Relaxed structures from a DFT study of Ge on N's site at the inversion domain boundary of the type IDB* on (10-10) in AlN (P63mc)

They can include metastable forms and reference structures, such as a clean host or a free molecule. Learned potentials proposed many of the starting structures, and made any amorphous part.

A guest at one site (Al168GeN167, charge -1), relaxed in r2SCAN:
336
Lattice="9.3213 0 0 0 9.9579 0 0 0 37.7299" pbc="T T T"
N 3.15 3.051 0.727
N 9.278 3.051 0.727
N 3.147 8.035 0.822
N 6.214 8.027 0.845
N 9.281 8.035 0.822
Al 3.142 9.911 0.817
Al 9.285 9.911 0.817
N 6.214 3.037 0.852
Al 6.214 4.929 0.87
Al 0.021 4.954 0.862
Al 3.085 4.954 0.862
Al 6.214 9.937 0.86
Al 1.553 2.35 1.461
N 1.553 0.458 1.639
N 1.553 5.687 1.687
Al 1.553 7.561 1.726
N 4.659 0.57 1.757
N 7.768 0.57 1.757
Al 4.637 2.477 1.773
Al 7.791 2.477 1.773
N 4.655 5.521 1.76
N 7.773 5.521 1.76
Al 4.666 7.423 1.753
Al 7.761 7.423 1.753
Ge 1.553 3.065 3.541
N 4.692 8.035 3.533
N 7.735 8.035 3.533
Al 1.553 0.161 3.558
N 4.734 3.056 3.581
N 7.694 3.056 3.581
Al 4.64 4.959 3.58
Al 7.787 4.959 3.58
Al 1.553 5.305 3.558
N 1.553 8.104 3.552
Al 4.693 9.911 3.552
Al 7.734 9.911 3.552
N 3.191 0.456 4.526
N 9.237 0.455 4.526
N 6.214 0.561 4.483
Al 6.214 2.459 4.481
N 6.214 5.536 4.472
N 3.158 5.688 4.498
N 9.27 5.688 4.498
Al 6.214 7.421 4.452
Al 3.128 7.56 4.469
Al 9.3 7.56 4.469
Al 3.329 2.346 4.609
Al 9.098 2.346 4.609
Al 3.114 4.951 6.242
Al 9.313 4.951 6.242
N 6.214 3.048 6.3
Al 6.214 4.944 6.267
N -0.001 8.037 6.312
N 3.107 8.037 6.312
N 6.214 8.029 6.261
Al 3.119 9.903 6.321
Al 6.214 9.918 6.278
Al 9.308 9.903 6.321
N 3.178 3.059 6.368
N 9.25 3.059 6.368
N 1.553 0.56 7.146
Al 1.553 2.484 7.112
N 1.553 5.504 7.135
N 4.667 5.525 7.149
N 7.761 5.525 7.149
Al 1.553 7.421 7.134
Al 4.666 7.433 7.134
Al 7.762 7.433 7.134
N 4.676 0.541 7.182
N 7.751 0.541 7.182
Al 4.694 2.466 7.21
Al 7.734 2.466 7.21
Al 4.666 0.62 9.047
Al 7.761 0.62 9.047
Al 1.553 0.65 9.016
N 1.553 2.561 9.028
Al 1.553 5.595 9.007
Al 4.662 5.611 9.016
Al 7.766 5.611 9.016
N 1.553 7.516 9.025
N 4.663 7.532 9.029
N 7.765 7.532 9.029
N 4.674 2.537 9.083
N 7.753 2.537 9.083
N 0.007 0.043 9.901
N 3.099 0.043 9.901
N 6.214 0.034 9.924
Al 0.002 3.135 9.885
Al 3.105 3.135 9.885
Al 6.214 3.139 9.922
N 3.109 5.024 9.896
N 6.214 5.027 9.905
N 9.319 5.024 9.896
Al 0.003 8.11 9.874
Al 3.103 8.11 9.874
Al 6.214 8.107 9.887
Al 0.002 0.646 11.685
Al 3.104 0.646 11.685
Al 6.214 0.646 11.699
N 0.002 2.543 11.697
N 3.104 2.543 11.697
N 6.214 2.542 11.72
Al 0 5.626 11.679
Al 3.106 5.626 11.679
Al 6.214 5.626 11.688
N 0 7.522 11.687
N 3.106 7.522 11.687
N 6.214 7.52 11.697
N 1.553 0.053 12.586
N 4.656 0.053 12.587
N 7.771 0.053 12.587
Al 1.553 3.134 12.576
Al 4.655 3.133 12.582
Al 7.772 3.133 12.582
N 1.553 5.034 12.58
N 4.658 5.033 12.583
N 7.77 5.033 12.583
Al 1.553 8.111 12.57
Al 4.658 8.111 12.572
Al 7.769 8.111 12.572
Al 1.553 0.646 14.367
Al 4.658 0.646 14.369
Al 7.769 0.646 14.369
N 1.553 2.545 14.378
N 4.658 2.545 14.382
N 7.77 2.545 14.382
Al 1.553 5.626 14.364
Al 4.659 5.626 14.366
Al 7.768 5.626 14.366
N 1.553 7.524 14.373
N 4.659 7.524 14.375
N 7.768 7.524 14.375
N 0.001 0.056 15.269
N 3.106 0.056 15.269
N 6.214 0.056 15.267
Al 0.001 3.137 15.264
Al 3.105 3.137 15.264
Al 6.214 3.136 15.262
N 0 5.036 15.267
N 3.106 5.036 15.267
N 6.214 5.035 15.266
Al 0 8.115 15.259
Al 3.106 8.115 15.259
Al 6.214 8.115 15.259
Al 0 0.648 17.053
Al 3.106 0.648 17.053
Al 6.214 0.648 17.052
N 0 2.547 17.061
N 3.106 2.547 17.061
N 6.214 2.547 17.059
Al 0 5.627 17.051
Al 3.106 5.627 17.051
Al 6.214 5.627 17.05
N 0 7.526 17.058
N 3.106 7.526 17.058
N 6.214 7.526 17.057
N 4.66 0.057 17.95
N 7.767 0.057 17.95
Al 1.553 3.138 17.947
Al 4.66 3.138 17.946
Al 7.767 3.138 17.946
N 1.553 5.037 17.95
N 4.66 5.037 17.949
N 7.767 5.037 17.949
Al 1.553 8.116 17.945
Al 4.66 8.116 17.945
Al 7.767 8.116 17.945
N 1.553 0.057 17.951
Al 1.553 0.648 19.737
Al 4.66 0.648 19.737
Al 7.767 0.648 19.737
N 1.553 2.547 19.741
N 4.66 2.547 19.741
N 7.767 2.547 19.741
Al 1.553 5.627 19.737
Al 4.66 5.627 19.736
Al 7.767 5.627 19.736
N 1.553 7.526 19.74
N 4.66 7.526 19.74
N 7.767 7.526 19.74
N -0.001 0.058 20.632
N 3.107 0.058 20.632
N 6.214 0.058 20.632
Al -0.001 3.138 20.63
Al 3.107 3.138 20.63
Al 6.214 3.138 20.63
N -0.001 5.037 20.631
N 3.107 5.037 20.631
N 6.214 5.037 20.631
Al -0.001 8.117 20.63
Al 3.107 8.117 20.63
Al 6.214 8.117 20.629
Al -0.001 0.646 22.423
Al 3.107 0.646 22.423
Al 6.214 0.646 22.423
N -0.001 2.546 22.422
N 3.107 2.546 22.422
N 6.214 2.546 22.422
Al -0.001 5.625 22.423
Al 3.107 5.625 22.423
Al 6.214 5.625 22.423
N -0.001 7.525 22.422
N 3.107 7.525 22.422
N 6.214 7.525 22.422
N 1.553 0.057 23.313
N 4.66 0.057 23.314
N 7.767 0.057 23.314
Al 1.553 3.139 23.309
Al 4.66 3.139 23.31
Al 7.767 3.139 23.31
N 1.553 5.036 23.313
N 4.66 5.036 23.313
N 7.767 5.036 23.313
Al 1.553 8.118 23.31
Al 4.66 8.118 23.31
Al 7.767 8.118 23.31
Al 1.553 0.648 25.113
Al 4.66 0.648 25.113
Al 7.767 0.648 25.113
N 1.553 2.537 25.1
N 4.66 2.537 25.1
N 7.767 2.537 25.1
Al 1.553 5.627 25.113
Al 4.66 5.627 25.113
Al 7.767 5.627 25.113
N 1.553 7.516 25.101
N 4.66 7.516 25.101
N 7.767 7.516 25.101
N 0 0.063 25.97
N 3.106 0.063 25.97
N 6.214 0.063 25.97
Al 0 3.124 25.967
Al 3.106 3.124 25.967
Al 6.214 3.124 25.967
N 0 5.043 25.97
N 3.106 5.043 25.97
N 6.214 5.043 25.97
Al 0 8.101 25.969
Al 3.106 8.101 25.969
Al 6.214 8.101 25.969
N 0 3.023 27.839
N 3.106 3.023 27.839
N 6.214 3.023 27.839
N 0 8.002 27.842
N 3.106 8.002 27.842
N 6.214 8.002 27.842
Al 0 4.943 27.852
Al 3.106 4.943 27.852
Al 6.214 4.943 27.852
Al 0 9.921 27.852
Al 3.106 9.921 27.852
Al 6.214 9.921 27.852
N 1.553 0.55 28.711
N 4.66 0.55 28.708
N 7.768 0.55 28.708
Al 1.553 2.44 28.706
Al 4.659 2.439 28.703
Al 7.768 2.439 28.703
N 1.553 5.53 28.712
N 4.66 5.53 28.71
N 7.768 5.53 28.71
Al 1.553 7.418 28.71
Al 4.66 7.418 28.708
Al 7.768 7.418 28.708
N 1.553 3.034 30.495
N 4.659 3.034 30.491
N 7.769 3.034 30.491
Al 1.553 4.931 30.514
Al 4.66 4.931 30.512
Al 7.768 4.931 30.512
N 1.553 8.012 30.501
N 4.659 8.012 30.499
N 7.768 8.012 30.499
Al 1.553 9.909 30.512
Al 4.659 9.908 30.509
Al 7.768 9.908 30.509
N 3.107 0.545 31.39
N 6.214 0.545 31.384
N 9.32 0.545 31.39
Al 3.108 2.446 31.393
Al 6.214 2.445 31.385
Al 9.32 2.446 31.393
N 3.107 5.525 31.393
N 6.214 5.525 31.389
N 9.32 5.525 31.393
Al 0 7.424 31.403
Al 3.107 7.424 31.403
Al 6.214 7.424 31.398
N 3.11 3.037 33.174
N 6.214 3.04 33.159
N 9.318 3.037 33.174
Al 3.108 4.937 33.198
Al 6.214 4.937 33.192
Al 9.319 4.937 33.198
N -0.001 8.015 33.187
N 3.107 8.015 33.187
N 6.214 8.015 33.18
Al 3.108 9.914 33.193
Al 6.214 9.911 33.185
Al 9.32 9.914 33.193
N 1.553 0.547 34.072
N 4.665 0.548 34.069
N 7.762 0.548 34.069
Al 1.553 2.447 34.07
Al 4.671 2.448 34.068
Al 7.756 2.448 34.068
N 1.553 5.529 34.078
N 4.663 5.529 34.079
N 7.765 5.529 34.079
Al 1.553 7.428 34.095
Al 4.663 7.426 34.09
Al 7.765 7.426 34.09
N 1.553 3.04 35.843
N 4.686 3.046 35.835
N 7.741 3.046 35.835
Al 1.553 4.942 35.886
Al 4.665 4.942 35.888
Al 7.763 4.942 35.888
N 1.553 8.021 35.878
N 4.667 8.018 35.87
N 7.761 8.018 35.87
Al 1.553 9.919 35.881
Al 4.67 9.916 35.874
Al 7.758 9.916 35.874
N 3.119 0.555 36.743
N 9.309 0.555 36.743
Al 3.137 2.456 36.711
Al 9.29 2.456 36.711
N 6.214 0.553 36.776
Al 6.214 2.458 36.791
N 3.11 5.533 36.766
N 6.214 5.53 36.788
N 9.318 5.533 36.766
Al 3.112 7.426 36.781
Al 6.214 7.43 36.792
Al 9.315 7.426 36.781

A guest at one site (Al168GeN167, charge -1), relaxed in r2SCAN:
336
Lattice="9.3213 0 0 0 9.9579 0 0 0 37.7299" pbc="T T T"
Ge 9.32 3.065 0.843
N 3.138 8.035 0.842
N 6.182 8.035 0.842
Al 9.32 0.163 0.863
N 3.18 3.057 0.888
N 6.139 3.057 0.888
Al 3.086 4.958 0.888
Al 6.233 4.958 0.888
Al 9.32 5.305 0.865
N 9.32 8.105 0.861
Al 3.139 9.911 0.858
Al 6.181 9.911 0.858
N 1.636 0.459 1.833
N 7.683 0.459 1.833
N 4.66 0.562 1.79
Al 4.66 2.462 1.793
N 4.66 5.537 1.783
N 1.604 5.688 1.808
N 7.715 5.688 1.808
Al 4.66 7.424 1.766
Al 1.573 7.561 1.782
Al 7.746 7.561 1.782
Al 1.775 2.353 1.918
Al 7.545 2.353 1.918
Al 1.559 4.957 3.548
Al 7.76 4.957 3.548
N 4.66 3.04 3.609
Al 4.66 4.948 3.575
N 1.554 8.034 3.621
N 4.66 8.023 3.573
N 7.765 8.034 3.621
Al 1.565 9.91 3.621
Al 4.66 9.923 3.58
Al 7.754 9.91 3.621
N 1.622 3.05 3.676
N 7.697 3.05 3.676
Al 9.32 2.467 4.446
N 3.122 0.553 4.513
N 6.197 0.553 4.513
N 9.32 0.566 4.486
Al 3.138 2.45 4.539
Al 6.181 2.45 4.539
N 3.112 5.534 4.489
N 6.207 5.534 4.489
N 9.32 5.52 4.47
Al 3.111 7.423 4.469
Al 6.209 7.423 4.469
Al 9.32 7.417 4.469
N 9.32 3.043 6.28
N 3.121 3.051 6.328
N 6.199 3.05 6.328
Al 3.108 4.938 6.276
Al 6.211 4.938 6.276
Al 9.32 4.929 6.261
N 3.11 8.022 6.281
N 6.209 8.022 6.281
N 9.32 8.026 6.277
Al 3.112 9.908 6.292
Al 6.207 9.908 6.292
Al 9.32 9.919 6.273
Al 1.549 2.459 7.139
Al 7.771 2.459 7.139
N 1.549 5.517 7.143
N 7.77 5.517 7.143
Al 1.552 7.435 7.129
Al 4.66 7.434 7.138
Al 7.768 7.435 7.129
N 1.553 0.536 7.153
N 4.66 0.534 7.173
N 7.767 0.536 7.153
Al 4.66 2.456 7.179
N 4.66 5.521 7.154
Al 1.552 0.632 9.021
Al 4.66 0.626 9.038
Al 7.768 0.632 9.021
N 1.551 2.55 9.031
N 7.768 2.55 9.031
Al 1.551 5.611 9.012
Al 4.66 5.613 9.02
Al 7.768 5.611 9.012
N 1.552 7.53 9.021
N 4.66 7.532 9.029
N 7.767 7.53 9.021
N 4.66 2.544 9.057
N 3.102 0.044 9.901
N 6.218 0.044 9.901
N 9.32 0.045 9.896
Al 3.102 3.137 9.884
Al 6.217 3.137 9.884
Al 9.32 3.137 9.878
N 3.104 5.026 9.893
N 6.215 5.026 9.893
N 9.32 5.026 9.892
Al 3.104 8.114 9.876
Al 6.215 8.114 9.876
Al 9.32 8.115 9.872
Al 3.104 0.649 11.683
Al 6.215 0.649 11.683
Al 9.32 0.648 11.68
N 3.104 2.545 11.69
N 6.216 2.545 11.69
N 9.32 2.545 11.686
Al 3.105 5.627 11.678
Al 6.214 5.627 11.678
Al 9.32 5.628 11.676
N 3.105 7.523 11.684
N 6.214 7.523 11.684
N 9.32 7.524 11.681
N 1.551 0.056 12.577
N 4.66 0.056 12.576
N 7.768 0.056 12.577
Al 1.551 3.135 12.57
Al 4.66 3.135 12.569
Al 7.768 3.135 12.57
N 1.552 5.035 12.574
N 4.66 5.035 12.573
N 7.768 5.035 12.574
Al 1.552 8.113 12.566
Al 4.66 8.113 12.566
Al 7.768 8.113 12.566
Al 1.552 0.648 14.362
Al 4.66 0.648 14.361
Al 7.767 0.648 14.362
N 1.552 2.547 14.369
N 4.66 2.547 14.368
N 7.767 2.547 14.369
Al 1.552 5.628 14.359
Al 4.66 5.627 14.359
Al 7.767 5.628 14.359
N 1.552 7.526 14.366
N 4.66 7.526 14.365
N 7.767 7.526 14.366
N 3.106 0.058 15.258
N 6.213 0.058 15.258
N 9.32 0.058 15.259
Al 3.106 3.138 15.254
Al 6.213 3.138 15.254
Al 9.32 3.138 15.255
N 3.106 5.037 15.257
N 6.213 5.037 15.257
N 9.32 5.037 15.257
Al 3.106 8.117 15.253
Al 6.213 8.117 15.253
Al 9.32 8.117 15.253
Al 3.106 0.649 17.045
Al 6.213 0.649 17.045
Al 9.32 0.649 17.045
N 3.106 2.548 17.049
N 6.213 2.548 17.049
N 9.32 2.548 17.049
Al 3.106 5.628 17.044
Al 6.213 5.628 17.044
Al 9.32 5.628 17.044
N 3.106 7.527 17.048
N 6.213 7.527 17.048
N 9.32 7.527 17.048
N 1.553 0.059 17.94
N 4.66 0.059 17.94
N 7.767 0.059 17.94
Al 1.553 3.139 17.939
Al 4.66 3.139 17.938
Al 7.767 3.139 17.939
N 1.553 5.038 17.939
N 4.66 5.038 17.939
N 7.767 5.038 17.939
Al 1.553 8.118 17.938
Al 4.66 8.118 17.938
Al 7.767 8.118 17.938
Al 1.553 0.649 19.73
Al 4.66 0.649 19.73
Al 7.767 0.649 19.73
N 1.553 2.548 19.73
N 4.66 2.548 19.73
N 7.767 2.548 19.73
Al 1.553 5.628 19.729
Al 4.66 5.628 19.729
Al 7.767 5.628 19.729
N 1.553 7.527 19.73
N 4.66 7.527 19.73
N 7.767 7.527 19.73
N 3.106 0.058 20.621
N 6.213 0.058 20.621
N 9.32 0.058 20.621
Al 3.106 3.139 20.622
Al 6.213 3.139 20.622
Al 9.32 3.139 20.622
N 3.106 5.038 20.621
N 6.213 5.038 20.621
N 9.32 5.038 20.621
Al 3.106 8.118 20.623
Al 6.213 8.118 20.623
Al 9.32 8.118 20.622
Al 3.106 0.646 22.416
Al 6.213 0.646 22.416
Al 9.32 0.646 22.416
N 3.106 2.547 22.411
N 6.213 2.547 22.411
N 9.32 2.547 22.411
Al 3.106 5.626 22.416
Al 6.213 5.626 22.416
Al 9.32 5.626 22.415
N 3.106 7.526 22.412
N 6.213 7.526 22.412
N 9.32 7.526 22.412
N 1.552 0.057 23.303
N 4.66 0.057 23.303
N 7.767 0.057 23.303
Al 1.552 3.139 23.302
Al 4.66 3.139 23.301
Al 7.767 3.139 23.302
N 1.552 5.036 23.303
N 4.66 5.036 23.303
N 7.767 5.036 23.303
Al 1.552 8.118 23.303
Al 4.66 8.119 23.303
Al 7.767 8.118 23.303
Al 1.552 0.648 25.106
Al 4.66 0.648 25.106
Al 7.767 0.648 25.106
N 1.552 2.537 25.089
N 4.66 2.537 25.089
N 7.768 2.537 25.089
Al 1.552 5.628 25.106
Al 4.66 5.628 25.106
Al 7.767 5.628 25.106
N 1.552 7.516 25.091
N 4.66 7.516 25.091
N 7.767 7.516 25.091
N 3.106 0.062 25.959
N 6.214 0.062 25.959
N 9.32 0.062 25.961
Al 3.105 3.124 25.957
Al 6.214 3.124 25.957
Al 9.32 3.124 25.96
N 3.106 5.043 25.959
N 6.213 5.043 25.959
N 9.32 5.043 25.961
Al 3.106 8.101 25.962
Al 6.214 8.1 25.962
Al 9.32 8.101 25.963
N 3.105 3.022 27.825
N 6.215 3.022 27.825
N 9.32 3.022 27.829
Al 3.106 4.943 27.845
Al 6.214 4.943 27.845
Al 9.32 4.943 27.848
N 3.105 8.001 27.832
N 6.214 8.001 27.832
N 9.32 8.001 27.835
Al 3.105 9.92 27.844
Al 6.214 9.92 27.844
Al 9.32 9.921 27.847
N 1.553 0.55 28.701
N 4.66 0.55 28.695
N 7.766 0.55 28.701
Al 1.553 2.44 28.696
Al 4.66 2.439 28.687
Al 7.766 2.44 28.696
N 1.553 5.53 28.703
N 4.66 5.531 28.699
N 7.766 5.53 28.703
Al 1.552 7.419 28.705
Al 4.66 7.418 28.701
Al 7.767 7.419 28.705
N 1.556 3.035 30.481
N 4.66 3.038 30.466
N 7.764 3.035 30.481
Al 1.554 4.933 30.51
Al 4.66 4.933 30.505
Al 7.765 4.933 30.51
N 1.553 8.014 30.494
N 4.66 8.013 30.488
N 7.766 8.014 30.494
Al 1.554 9.91 30.506
Al 4.66 9.907 30.498
Al 7.765 9.91 30.506
N 3.111 0.546 31.377
N 6.208 0.546 31.377
N 9.32 0.546 31.379
Al 3.117 2.448 31.374
Al 6.202 2.448 31.374
Al 9.32 2.447 31.376
N 3.109 5.528 31.386
N 6.21 5.528 31.387
N 9.32 5.528 31.385
Al 3.109 7.426 31.397
Al 6.211 7.426 31.397
Al 9.32 7.428 31.402
N 3.133 3.045 33.142
N 6.186 3.045 33.142
N 9.32 3.039 33.15
Al 3.11 4.941 33.197
Al 6.209 4.941 33.197
Al 9.32 4.941 33.195
N 3.113 8.017 33.177
N 6.207 8.017 33.177
N 9.32 8.02 33.186
Al 3.116 9.914 33.182
Al 6.203 9.914 33.182
Al 9.32 9.918 33.189
N 1.565 0.555 34.05
N 7.754 0.555 34.05
Al 1.583 2.456 34.017
Al 7.736 2.456 34.017
N 4.66 0.552 34.084
Al 4.66 2.458 34.098
N 1.555 5.533 34.074
N 4.66 5.529 34.096
N 7.764 5.533 34.074
Al 1.558 7.426 34.089
Al 4.66 7.43 34.1
Al 7.761 7.426 34.089
N 1.597 3.051 35.762
N 7.723 3.051 35.762
N 4.66 3.037 35.889
Al 4.66 4.929 35.908
Al 1.531 4.954 35.9
Al 7.788 4.954 35.9
N 1.593 8.035 35.86
N 4.66 8.027 35.883
N 7.726 8.035 35.86
Al 1.589 9.911 35.854
Al 4.66 9.937 35.898
Al 7.731 9.911 35.854
Al 9.32 2.35 36.495
N 9.32 0.458 36.675
N 9.32 5.688 36.725
N 3.105 0.57 36.794
N 6.214 0.57 36.794
Al 3.082 2.478 36.811
Al 6.237 2.478 36.811
N 3.101 5.521 36.799
N 6.218 5.521 36.799
Al 3.112 7.424 36.792
Al 6.207 7.424 36.792
Al 9.32 7.562 36.764

A guest at one site (Al168GeN167, charge -1), relaxed in r2SCAN:
336
Lattice="9.3213 0 0 0 9.9579 0 0 0 37.7299" pbc="T T T"
N 0 3.045 0.854
N 3.107 3.044 0.855
N 6.214 3.044 0.855
Al 0 4.944 0.857
Al 3.107 4.944 0.858
Al 6.214 4.944 0.858
N 0 8.023 0.855
N 3.107 8.023 0.855
N 6.214 8.023 0.855
Al 0 9.922 0.857
Al 3.107 9.922 0.857
Al 6.214 9.922 0.857
N 1.553 0.555 1.746
N 4.66 0.555 1.746
N 7.768 0.555 1.746
Al 1.553 2.454 1.749
Al 4.66 2.454 1.749
Al 7.768 2.454 1.749
N 1.553 5.534 1.746
N 4.66 5.534 1.746
N 7.768 5.534 1.746
Al 1.553 7.433 1.751
Al 4.66 7.433 1.751
Al 7.768 7.433 1.751
N 1.552 3.046 3.535
N 4.66 3.046 3.535
N 7.768 3.046 3.535
Al 1.553 4.946 3.544
Al 4.66 4.946 3.544
Al 7.768 4.946 3.544
N 1.553 8.025 3.538
N 4.66 8.025 3.538
N 7.768 8.025 3.538
Al 1.553 9.925 3.544
Al 4.66 9.925 3.544
Al 7.768 9.925 3.544
N 0 0.557 4.43
N 3.106 0.557 4.427
N 6.214 0.557 4.427
Al 0 2.453 4.43
Al 3.106 2.453 4.427
Al 6.215 2.453 4.427
N 0 5.536 4.43
N 3.106 5.536 4.428
N 6.214 5.536 4.428
Al 0 7.432 4.433
Al 3.106 7.432 4.431
Al 6.214 7.432 4.431
N 0 3.056 6.215
N 3.106 3.056 6.21
N 6.215 3.056 6.21
Al 0 4.945 6.237
Al 3.106 4.945 6.234
Al 6.214 4.945 6.234
N 0 8.034 6.219
N 3.105 8.034 6.216
N 6.215 8.034 6.216
Al 0 9.923 6.236
Al 3.106 9.922 6.233
Al 6.215 9.922 6.233
N 1.554 0.549 7.087
N 4.66 0.547 7.082
N 7.767 0.549 7.087
Al 1.554 2.468 7.086
Al 4.66 2.465 7.076
Al 7.766 2.468 7.086
N 1.554 5.531 7.087
N 4.66 5.533 7.082
N 7.767 5.531 7.087
Al 1.553 7.45 7.094
Al 4.66 7.452 7.088
Al 7.767 7.45 7.094
N 4.66 2.57 8.935
Al 1.554 0.65 8.978
Al 4.66 0.651 8.972
Al 7.766 0.65 8.978
N 1.556 2.572 8.951
N 7.764 2.572 8.951
Al 1.554 5.631 8.976
Al 4.66 5.633 8.968
Al 7.766 5.631 8.976
N 1.553 7.55 8.963
N 7.767 7.55 8.963
N 4.66 7.551 8.956
N 0 0.062 9.831
N 3.11 0.062 9.832
N 6.211 0.062 9.832
Al 0 3.154 9.814
Al 3.118 3.153 9.812
Al 6.203 3.153 9.812
N 0 5.043 9.826
N 3.112 5.043 9.824
N 6.209 5.043 9.824
Al 0 8.131 9.839
Al 3.109 8.133 9.834
Al 6.211 8.133 9.834
Al 0 0.657 11.642
Al 3.111 0.658 11.645
Al 6.209 0.658 11.645
N 0 2.558 11.593
N 3.133 2.551 11.585
N 6.187 2.551 11.585
Al 0 5.639 11.638
Al 3.117 5.643 11.631
Al 6.204 5.643 11.631
N 0 7.535 11.629
N 3.113 7.538 11.62
N 6.207 7.538 11.62
N 1.556 0.063 12.517
N 4.66 0.066 12.539
N 7.764 0.063 12.517
Al 1.584 3.139 12.458
Al 4.66 3.137 12.54
Al 7.736 3.139 12.458
N 1.565 5.041 12.493
N 4.66 5.043 12.528
N 7.755 5.041 12.493
Al 1.559 8.127 12.53
Al 4.66 8.123 12.541
Al 7.762 8.127 12.53
N 1.597 2.544 14.205
N 7.723 2.544 14.205
Al 1.532 0.641 14.343
Al 7.789 0.641 14.343
N 4.66 2.558 14.332
Al 1.589 5.642 14.298
Al 4.66 5.616 14.342
Al 7.731 5.642 14.298
N 1.594 7.518 14.303
N 4.66 7.527 14.326
N 7.727 7.518 14.303
Al 4.66 0.666 14.352
Al 0 3.244 14.936
N 0 5.137 15.118
N 3.101 0.073 15.242
N 6.219 0.073 15.242
N 3.106 5.025 15.238
N 6.215 5.025 15.238
Al 0 7.99 15.207
Al 3.113 8.129 15.236
Al 6.208 8.129 15.236
N 0 9.865 15.168
Al 3.083 3.117 15.254
Al 6.237 3.117 15.254
Al 0 0.29 17.038
Ge 0 2.53 17.015
Al 0 5.431 17.036
Al 3.139 5.641 17.031
Al 6.182 5.641 17.031
N 0 7.447 17.034
N 3.138 7.517 17.015
N 6.182 7.517 17.015
Al 3.087 0.636 17.061
Al 6.233 0.636 17.061
N 3.181 2.537 17.061
N 6.139 2.537 17.061
Al 4.66 8.127 17.94
N 4.66 0.056 17.957
Al 4.66 3.131 17.966
N 4.66 5.032 17.963
N 1.637 5.134 18.006
N 7.684 5.134 18.006
Al 1.574 7.99 17.956
Al 7.747 7.99 17.956
N 1.604 9.864 17.982
N 7.716 9.864 17.982
Al 1.775 3.24 18.091
Al 7.546 3.24 18.091
Al 1.56 0.637 19.721
Al 4.66 0.645 19.747
Al 7.76 0.637 19.721
N 4.66 7.527 19.747
N 1.622 2.542 19.848
N 7.698 2.542 19.848
N 4.66 2.552 19.782
Al 1.565 5.642 19.793
Al 4.66 5.629 19.751
Al 7.755 5.642 19.793
N 1.555 7.517 19.794
N 7.766 7.517 19.794
N 0 0.072 20.644
Al 0 3.123 20.624
Al 0 8.131 20.647
Al 3.111 8.125 20.647
Al 6.209 8.125 20.647
N 3.113 0.058 20.663
N 6.208 0.058 20.663
Al 3.139 3.14 20.715
Al 6.182 3.14 20.715
N 0 5.026 20.659
N 3.123 5.039 20.685
N 6.198 5.039 20.685
Al 3.109 0.65 22.445
Al 6.212 0.65 22.445
Al 0 0.659 22.43
Al 0 5.626 22.442
N 3.122 2.549 22.502
N 6.199 2.549 22.502
N 0 2.556 22.455
Al 3.113 5.637 22.459
Al 6.208 5.637 22.459
N 0 7.531 22.453
N 3.111 7.535 22.458
N 6.21 7.535 22.458
N 1.55 0.066 23.345
N 7.77 0.066 23.345
Al 1.55 3.147 23.337
Al 7.771 3.147 23.337
Al 1.552 8.128 23.329
Al 4.66 8.129 23.338
Al 7.768 8.128 23.329
N 4.66 0.063 23.356
Al 4.66 3.151 23.376
N 1.553 5.045 23.352
N 4.66 5.047 23.37
N 7.767 5.045 23.352
Al 1.552 0.662 25.133
Al 4.66 0.661 25.142
Al 7.769 0.662 25.133
N 1.551 2.551 25.145
N 7.769 2.551 25.145
Al 1.552 5.641 25.139
Al 7.768 5.641 25.139
N 1.553 7.53 25.137
N 4.66 7.531 25.145
N 7.767 7.53 25.137
N 4.66 2.548 25.169
Al 4.66 5.644 25.151
N 0 0.079 26.006
N 3.104 0.079 26.008
N 6.217 0.079 26.008
Al 0 3.139 25.999
Al 3.102 3.138 26.005
Al 6.218 3.138 26.005
N 0 5.06 26.011
N 3.104 5.059 26.015
N 6.217 5.059 26.015
Al 0 8.118 25.991
Al 3.105 8.119 25.994
Al 6.216 8.119 25.994
N 0 3.043 27.885
N 3.105 3.043 27.89
N 6.216 3.043 27.89
Al 0 4.961 27.88
Al 3.105 4.961 27.883
Al 6.215 4.961 27.883
N 0 8.02 27.88
N 3.106 8.02 27.882
N 6.214 8.02 27.882
Al 0 9.939 27.876
Al 3.106 9.94 27.877
Al 6.215 9.94 27.877
N 4.66 0.567 28.75
Al 1.552 2.456 28.738
Al 4.66 2.456 28.736
Al 7.769 2.456 28.738
Al 1.552 7.436 28.734
Al 4.66 7.436 28.734
Al 7.768 7.436 28.734
N 1.552 0.567 28.751
N 7.768 0.567 28.751
N 1.552 5.547 28.754
N 4.66 5.547 28.753
N 7.768 5.547 28.754
N 1.553 3.047 30.542
N 4.66 3.047 30.541
N 7.768 3.047 30.542
Al 1.553 4.944 30.539
Al 4.66 4.944 30.539
Al 7.768 4.944 30.539
N 1.553 8.027 30.539
N 4.66 8.027 30.539
N 7.768 8.027 30.539
Al 1.553 9.923 30.537
Al 4.66 9.923 30.537
Al 7.768 9.923 30.537
N 0 0.557 31.431
N 3.107 0.557 31.43
N 6.214 0.557 31.43
Al 0 2.457 31.427
Al 3.107 2.457 31.426
Al 6.214 2.457 31.426
N 0 5.537 31.432
N 3.107 5.536 31.431
N 6.214 5.536 31.431
Al 0 7.437 31.425
Al 3.107 7.437 31.424
Al 6.214 7.437 31.424
N 0 3.045 33.223
N 3.107 3.045 33.222
N 6.214 3.045 33.222
Al 0 4.944 33.219
Al 3.107 4.944 33.218
Al 6.214 4.944 33.218
N 0 8.024 33.221
N 3.107 8.024 33.221
N 6.214 8.024 33.221
Al 0 9.923 33.218
Al 3.107 9.923 33.218
Al 6.214 9.923 33.218
N 1.553 0.555 34.112
N 4.66 0.555 34.112
N 7.767 0.555 34.112
Al 1.553 2.454 34.111
Al 4.66 2.454 34.111
Al 7.767 2.454 34.111
N 1.553 5.535 34.113
N 4.66 5.534 34.113
N 7.767 5.534 34.113
Al 1.553 7.434 34.111
Al 4.66 7.434 34.111
Al 7.767 7.434 34.111
N 1.553 3.044 35.903
N 4.66 3.044 35.903
N 7.767 3.044 35.903
Al 1.553 4.943 35.903
Al 4.66 4.943 35.903
Al 7.767 4.943 35.903
N 1.553 8.023 35.903
N 4.66 8.023 35.903
N 7.767 8.023 35.903
Al 1.553 9.922 35.902
Al 4.66 9.922 35.902
Al 7.767 9.922 35.902
N 0 0.555 36.794
N 3.107 0.555 36.794
N 6.214 0.555 36.794
Al 0 2.454 36.796
Al 3.107 2.454 36.796
Al 6.214 2.454 36.796
N 0 5.534 36.794
N 3.107 5.534 36.795
N 6.214 5.534 36.795
Al 0 7.433 36.796
Al 3.107 7.433 36.796
Al 6.214 7.433 36.796
